Relaxed structures: CaBeSbH

In CaBeSbH, every Ca atom was replaced by Mg, Sr or Ba. Each began in the structure of CaBeSbH, and the atoms and the lattice relaxed within its symmetry.

CaBeSbH (P3m1), relaxed in LAK (VASP):
{"group": "P3m1", "cell": {"a": 4.134, "c": 4.799}, "sites": [["Be", "1b", "1/3", "2/3", 0.3702], ["Ca", "1a", 0, 0, 0.0059], ["H", "1b", "1/3", "2/3", 0.0675], ["Sb", "1c", "2/3", "1/3", 0.5211]]}

MgBeSbH (P3m1), relaxed in PBEsol (Quantum ESPRESSO):
{"group": "P3m1", "cell": {"a": 3.909, "c": 4.587}, "sites": [["Be", "1b", "1/3", "2/3", 0.3557], ["H", "1b", "1/3", "2/3", 0.0424], ["Mg", "1a", 0, 0, 0.0197], ["Sb", "1c", "2/3", "1/3", 0.547]]}

MgBeSbH (P3m1), relaxed in LAK (VASP):
{"group": "P3m1", "cell": {"a": 3.963, "c": 4.722}, "sites": [["Be", "1b", "1/3", "2/3", 0.3409], ["H", "1b", "1/3", "2/3", 0.0388], ["Mg", "1a", 0, 0, 0.0531], ["Sb", "1c", "2/3", "1/3", 0.5319]]}

SrBeSbH (P3m1), relaxed in LAK (VASP):
{"group": "P3m1", "cell": {"a": 4.267, "c": 5.025}, "sites": [["Be", "1b", "1/3", "2/3", 0.3777], ["H", "1b", "1/3", "2/3", 0.0869], ["Sb", "1c", "2/3", "1/3", 0.5094], ["Sr", "1a", 0, 0, 0.9908]]}

BaBeSbH (P3m1), relaxed in PBEsol (Quantum ESPRESSO):
{"group": "P3m1", "cell": {"a": 4.315, "c": 5.084}, "sites": [["Ba", "1a", 0, 0, 0.9767], ["Be", "1b", "1/3", "2/3", 0.3908], ["H", "1b", "1/3", "2/3", 0.1023], ["Sb", "1c", "2/3", "1/3", 0.495]]}

BaBeSbH (P3m1), relaxed in LAK (VASP):
{"group": "P3m1", "cell": {"a": 4.41, "c": 5.295}, "sites": [["Ba", "1a", 0, 0, 0.9788], ["Be", "1b", "1/3", "2/3", 0.3829], ["H", "1b", "1/3", "2/3", 0.1073], ["Sb", "1c", "2/3", "1/3", 0.4959]]}

SrBeSbH (P3m1), held on the lattice of CaBeSbH, relaxed in r2SCAN (VASP):
{"group": "P3m1", "cell": {"a": 4.126, "c": 4.725}, "sites": [["Be", "1b", "1/3", "2/3", 0.3855], ["H", "1b", "1/3", "2/3", 0.0809], ["Sb", "1c", "2/3", "1/3", 0.512], ["Sr", "1a", 0, 0, 0.9864]]}

SrBeSbH (P3m1), held on the lattice of CaBeSbH, relaxed in PBEsol (Quantum ESPRESSO):
{"group": "P3m1", "cell": {"a": 4.081, "c": 4.62}, "sites": [["Be", "1b", "1/3", "2/3", 0.3893], ["H", "1b", "1/3", "2/3", 0.074], ["Sb", "1c", "2/3", "1/3", 0.5131], ["Sr", "1a", 0, 0, 0.9884]]}

SrBeSbH (P3m1), held on the lattice of CaBeSbH, relaxed in LAK (VASP):
{"group": "P3m1", "cell": {"a": 4.135, "c": 4.799}, "sites": [["Be", "1b", "1/3", "2/3", 0.3813], ["H", "1b", "1/3", "2/3", 0.0808], ["Sb", "1c", "2/3", "1/3", 0.5127], ["Sr", "1a", 0, 0, 0.99]]}
